Relaxed crystal structures

Ti4PbSiC2 (P-6m2), relaxed in r2SCAN:
{"group": "P-6m2", "cell": {"a": 3.138, "c": 13.323}, "sites": [["Si", "1e", "2/3", "1/3", 0], ["Ti", "2h", "1/3", "2/3", 0.1492], ["C", "2g", 0, 0, 0.2367], ["Ti", "2i", "2/3", "1/3", 0.3189], ["Pb", "1d", "1/3", "2/3", 0.5]]}

Si4C4HF (P3m1), relaxed in r2SCAN:
{"group": "P3m1", "cell": {"a": 3.085, "c": 12.75}, "sites": [["H", "1a", 0, 0, 0], ["C", "1a", 0, 0, 0.0862], ["Si", "1b", "1/3", "2/3", 0.1303], ["C", "1b", "1/3", "2/3", 0.2801], ["Si", "1c", "2/3", "1/3", 0.3276], ["C", "1c", "2/3", "1/3", 0.4775], ["Si", "1a", 0, 0, 0.5249], ["C", "1a", 0, 0, 0.6754], ["Si", "1b", "1/3", "2/3", 0.7206], ["F", "1b", "1/3", "2/3", 0.8463]]}

Si4C4HCl (P3m1), relaxed in r2SCAN:
{"group": "P3m1", "cell": {"a": 3.11, "c": 13.62}, "sites": [["H", "1a", 0, 0, 0], ["C", "1a", 0, 0, 0.0808], ["Si", "1b", "1/3", "2/3", 0.1223], ["C", "1b", "1/3", "2/3", 0.2621], ["Si", "1c", "2/3", "1/3", 0.3067], ["C", "1c", "2/3", "1/3", 0.4466], ["Si", "1a", 0, 0, 0.4911], ["C", "1a", 0, 0, 0.6313], ["Si", "1b", "1/3", "2/3", 0.675], ["Cl", "1b", "1/3", "2/3", 0.8249]]}

Si16C16HCl (P3m1), relaxed in r2SCAN:
{"group": "P3m1", "cell": {"a": 3.088, "c": 43.922}, "sites": [["H", "1a", 0, 0, 0.0008], ["C", "1a", 0, 0, 0.0258], ["Si", "1b", "1/3", "2/3", 0.039], ["C", "1b", "1/3", "2/3", 0.0821], ["Si", "1c", "2/3", "1/3", 0.0963], ["C", "1c", "2/3", "1/3", 0.1394], ["Si", "1a", 0, 0, 0.1535], ["C", "1a", 0, 0, 0.1966], ["Si", "1b", "1/3", "2/3", 0.2108], ["C", "1b", "1/3", "2/3", 0.2539], ["Si", "1c", "2/3", "1/3", 0.268], ["C", "1c", "2/3", "1/3", 0.3111], ["Si", "1a", 0, 0, 0.3252], ["C", "1a", 0, 0, 0.3684], ["Si", "1b", "1/3", "2/3", 0.3825], ["C", "1b", "1/3", "2/3", 0.4256], ["Si", "1c", "2/3", "1/3", 0.4397], ["C", "1c", "2/3", "1/3", 0.4828], ["Si", "1a", 0, 0, 0.497], ["C", "1a", 0, 0, 0.5401], ["Si", "1b", "1/3", "2/3", 0.5542], ["C", "1b", "1/3", "2/3", 0.5973], ["Si", "1c", "2/3", "1/3", 0.6115], ["C", "1c", "2/3", "1/3", 0.6546], ["Si", "1a", 0, 0, 0.6687], ["C", "1a", 0, 0, 0.7118], ["Si", "1b", "1/3", "2/3", 0.7259], ["C", "1b", "1/3", "2/3", 0.7691], ["Si", "1c", "2/3", "1/3", 0.7832], ["C", "1c", "2/3", "1/3", 0.8263], ["Si", "1a", 0, 0, 0.8404], ["C", "1a", 0, 0, 0.8836], ["Si", "1b", "1/3", "2/3", 0.8975], ["Cl", "1b", "1/3", "2/3", 0.9438]]}

Si8C7ONH (P3m1), relaxed in r2SCAN:
{"group": "P3m1", "cell": {"a": 3.056, "c": 23.206}, "sites": [["H", "1a", 0, 0, 0.0126], ["C", "1a", 0, 0, 0.06], ["Si", "1b", "1/3", "2/3", 0.0853], ["C", "1b", "1/3", "2/3", 0.1668], ["Si", "1c", "2/3", "1/3", 0.1938], ["C", "1c", "2/3", "1/3", 0.2754], ["Si", "1a", 0, 0, 0.3024], ["C", "1a", 0, 0, 0.3842], ["Si", "1b", "1/3", "2/3", 0.4103], ["O", "1b", "1/3", "2/3", 0.4806], ["Si", "1b", "1/3", "2/3", 0.5503], ["C", "1c", "2/3", "1/3", 0.5772], ["Si", "1c", "2/3", "1/3", 0.6583], ["C", "1a", 0, 0, 0.6859], ["Si", "1a", 0, 0, 0.7668], ["C", "1b", "1/3", "2/3", 0.7946], ["Si", "1b", "1/3", "2/3", 0.8754], ["N", "1c", "2/3", "1/3", 0.8958]]}

Si8C7ONH (R3m), relaxed in r2SCAN:
{"group": "R3m", "cell": {"a": 3.056, "c": 70.101}, "sites": [["H", "3a", 0, 0, 0.003], ["C", "3a", 0, 0, 0.0187], ["Si", "3a", 0, 0, 0.3604], ["C", "3a", 0, 0, 0.3874], ["Si", "3a", 0, 0, 0.7297], ["C", "3a", 0, 0, 0.7567], ["Si", "3a", 0, 0, 0.099], ["C", "3a", 0, 0, 0.126], ["Si", "3a", 0, 0, 0.468], ["O", "3a", 0, 0, 0.4913], ["Si", "3a", 0, 0, 0.5144], ["C", "3a", 0, 0, 0.8566], ["Si", "3a", 0, 0, 0.8834], ["C", "3a", 0, 0, 0.2259], ["Si", "3a", 0, 0, 0.2527], ["C", "3a", 0, 0, 0.5952], ["Si", "3a", 0, 0, 0.622], ["N", "3a", 0, 0, 0.9621]]}

Ti9Sn2Si2C6 (R-3m), relaxed in r2SCAN:
{"group": "R-3m", "cell": {"a": 3.09, "c": 92.772}, "sites": [["Ti", "3a", 0, 0, 0], ["C", "6c", 0, 0, 0.6804], ["Ti", "6c", 0, 0, 0.359], ["Si", "6c", 0, 0, 0.0474], ["Ti", "6c", 0, 0, 0.4026], ["C", "6c", 0, 0, 0.7478], ["Ti", "6c", 0, 0, 0.0948], ["C", "6c", 0, 0, 0.4422], ["Ti", "6c", 0, 0, 0.7869], ["Sn", "6c", 0, 0, 0.1474]]}

Ti9Sn2Si2C6 (P-3m1), relaxed in r2SCAN:
{"group": "P-3m1", "cell": {"a": 3.099, "c": 29.961}, "sites": [["Ti", "1a", 0, 0, 0], ["C", "2d", "2/3", "1/3", 0.0426], ["Ti", "2d", "1/3", "2/3", 0.0791], ["Si", "2c", 0, 0, 0.1467], ["Ti", "2d", "1/3", "2/3", 0.2142], ["C", "2d", "2/3", "1/3", 0.2508], ["Ti", "2c", 0, 0, 0.2932], ["C", "2d", "1/3", "2/3", 0.3363], ["Ti", "2d", "2/3", "1/3", 0.372], ["Sn", "2c", 0, 0, 0.4501]]}

Ti9PbSi2C6 (P-3m1), relaxed in r2SCAN:
{"group": "P-3m1", "cell": {"a": 3.107, "c": 27.097}, "sites": [["Ti", "1a", 0, 0, 0], ["C", "2d", "2/3", "1/3", 0.0471], ["Ti", "2d", "1/3", "2/3", 0.0876], ["Si", "2c", 0, 0, 0.1618], ["Ti", "2d", "1/3", "2/3", 0.2365], ["C", "2d", "2/3", "1/3", 0.2767], ["Ti", "2c", 0, 0, 0.3234], ["C", "2d", "1/3", "2/3", 0.3715], ["Ti", "2d", "2/3", "1/3", 0.4095], ["Pb", "1b", 0, 0, 0.5]]}

Ti9PbSi2C6 (R3m), relaxed in r2SCAN:
{"group": "R3m", "cell": {"a": 3.101, "c": 81.517}, "sites": [["Ti", "3a", 0, 0, 0], ["C", "3a", 0, 0, 0.349], ["Ti", "3a", 0, 0, 0.6958], ["Si", "3a", 0, 0, 0.0538], ["Ti", "3a", 0, 0, 0.7454], ["C", "3a", 0, 0, 0.4254], ["Ti", "3a", 0, 0, 0.1076], ["C", "3a", 0, 0, 0.7902], ["Ti", "3a", 0, 0, 0.4698], ["Pb", "3a", 0, 0, 0.1664], ["C", "3a", 0, 0, 0.651], ["Ti", "3a", 0, 0, 0.3042], ["Si", "3a", 0, 0, 0.9462], ["Ti", "3a", 0, 0, 0.2547], ["C", "3a", 0, 0, 0.5746], ["Ti", "3a", 0, 0, 0.8924], ["C", "3a", 0, 0, 0.2098], ["Ti", "3a", 0, 0, 0.5301]]}

Ti8TaTlSi2C6 (P-3m1), relaxed in r2SCAN:
{"group": "P-3m1", "cell": {"a": 3.1, "c": 27.266}, "sites": [["Ta", "1a", 0, 0, 0], ["C", "2d", "2/3", "1/3", 0.0486], ["Ti", "2d", "1/3", "2/3", 0.0897], ["Si", "2c", 0, 0, 0.1635], ["Ti", "2d", "1/3", "2/3", 0.2375], ["C", "2d", "2/3", "1/3", 0.2779], ["Ti", "2c", 0, 0, 0.324], ["C", "2d", "1/3", "2/3", 0.3722], ["Ti", "2d", "2/3", "1/3", 0.4104], ["Tl", "1b", 0, 0, 0.5]]}

Ti9PbSi2C6 (P63/mmc), relaxed in r2SCAN:
{"group": "P6_3/mmc", "cell": {"a": 3.105, "c": 54.195}, "sites": [["Ti", "2a", 0, 0, 0], ["C", "4f", "2/3", "1/3", 0.0236], ["Ti", "4f", "1/3", "2/3", 0.0438], ["Si", "4e", 0, 0, 0.081], ["Ti", "4f", "1/3", "2/3", 0.1184], ["C", "4f", "2/3", "1/3", 0.1385], ["Ti", "4e", 0, 0, 0.1618], ["C", "4f", "1/3", "2/3", 0.1858], ["Ti", "4f", "2/3", "1/3", 0.2051], ["Pb", "2b", 0, 0, 0.25]]}

Ti9PbSi2C6 (P63/mcm), relaxed in r2SCAN:
{"group": "P6_3/mcm", "cell": {"a": 5.372, "c": 18.104}, "sites": [["Ti", "2b", 0, 0, 0], ["Ti", "4d", "1/3", "2/3", 0], ["Ti", "12k", 0.3408, 0, 0.1301], ["C", "12k", 0.6682, 0, 0.0707], ["Pb", "2a", 0, 0, 0.25], ["Si", "4c", "1/3", "2/3", 0.25]]}

Ti9SnSi2C6 (P-3m1), relaxed in r2SCAN:
{"group": "P-3m1", "cell": {"a": 3.095, "c": 27.035}, "sites": [["Ti", "1a", 0, 0, 0], ["C", "2d", "2/3", "1/3", 0.0472], ["Ti", "2d", "1/3", "2/3", 0.088], ["Si", "2c", 0, 0, 0.1626], ["Ti", "2d", "1/3", "2/3", 0.2375], ["C", "2d", "2/3", "1/3", 0.278], ["Ti", "2c", 0, 0, 0.3249], ["C", "2d", "1/3", "2/3", 0.373], ["Ti", "2d", "2/3", "1/3", 0.4117], ["Sn", "1b", 0, 0, 0.5]]}

Ti9SnSi2C6 (R3m), relaxed in r2SCAN:
{"group": "R3m", "cell": {"a": 3.089, "c": 81.226}, "sites": [["Ti", "3a", 0, 0, 0], ["C", "3a", 0, 0, 0.3491], ["Ti", "3a", 0, 0, 0.696], ["Si", "3a", 0, 0, 0.0542], ["Ti", "3a", 0, 0, 0.7458], ["C", "3a", 0, 0, 0.426], ["Ti", "3a", 0, 0, 0.1083], ["C", "3a", 0, 0, 0.7909], ["Ti", "3a", 0, 0, 0.4707], ["Sn", "3a", 0, 0, 0.1664], ["C", "3a", 0, 0, 0.6509], ["Ti", "3a", 0, 0, 0.304], ["Si", "3a", 0, 0, 0.9458], ["Ti", "3a", 0, 0, 0.2542], ["C", "3a", 0, 0, 0.5741], ["Ti", "3a", 0, 0, 0.8917], ["C", "3a", 0, 0, 0.2092], ["Ti", "3a", 0, 0, 0.5292]]}

HfTi8PbSi2C6 (P-3m1), relaxed in r2SCAN:
{"group": "P-3m1", "cell": {"a": 3.136, "c": 27.245}, "sites": [["Hf", "1a", 0, 0, 0], ["C", "2d", "2/3", "1/3", 0.0518], ["Ti", "2d", "1/3", "2/3", 0.0921], ["Si", "2c", 0, 0, 0.1652], ["Ti", "2d", "1/3", "2/3", 0.2392], ["C", "2d", "2/3", "1/3", 0.2788], ["Ti", "2c", 0, 0, 0.3251], ["C", "2d", "1/3", "2/3", 0.3729], ["Ti", "2d", "2/3", "1/3", 0.4102], ["Pb", "1b", 0, 0, 0.5]]}

HfTi8PbSi2C6 (R3m), relaxed in r2SCAN:
{"group": "R3m", "cell": {"a": 3.13, "c": 81.981}, "sites": [["Hf", "3a", 0, 0, 0], ["C", "3a", 0, 0, 0.3506], ["Ti", "3a", 0, 0, 0.6973], ["Si", "3a", 0, 0, 0.055], ["Ti", "3a", 0, 0, 0.7463], ["C", "3a", 0, 0, 0.4262], ["Ti", "3a", 0, 0, 0.1082], ["C", "3a", 0, 0, 0.7907], ["Ti", "3a", 0, 0, 0.47], ["Pb", "3a", 0, 0, 0.1664], ["C", "3a", 0, 0, 0.6495], ["Ti", "3a", 0, 0, 0.3028], ["Si", "3a", 0, 0, 0.9451], ["Ti", "3a", 0, 0, 0.2538], ["C", "3a", 0, 0, 0.574], ["Ti", "3a", 0, 0, 0.8918], ["C", "3a", 0, 0, 0.2095], ["Ti", "3a", 0, 0, 0.53]]}

HfTi8PbSi2C6 (P3m1), relaxed in r2SCAN:
{"group": "P3m1", "cell": {"a": 3.131, "c": 27.257}, "sites": [["Ti", "1a", 0, 0, 0], ["C", "1c", "2/3", "1/3", 0.0467], ["Ti", "1b", "1/3", "2/3", 0.0867], ["Si", "1a", 0, 0, 0.1601], ["Ti", "1b", "1/3", "2/3", 0.234], ["C", "1c", "2/3", "1/3", 0.2735], ["Ti", "1a", 0, 0, 0.3201], ["C", "1b", "1/3", "2/3", 0.3666], ["Hf", "1c", "2/3", "1/3", 0.4108], ["Pb", "1a", 0, 0, 0.5055], ["Ti", "1b", "1/3", "2/3", 0.5949], ["C", "1c", "2/3", "1/3", 0.6322], ["Ti", "1a", 0, 0, 0.68], ["C", "1b", "1/3", "2/3", 0.7263], ["Ti", "1c", "2/3", "1/3", 0.7659], ["Si", "1a", 0, 0, 0.8399], ["Ti", "1c", "2/3", "1/3", 0.9133], ["C", "1b", "1/3", "2/3", 0.9533]]}
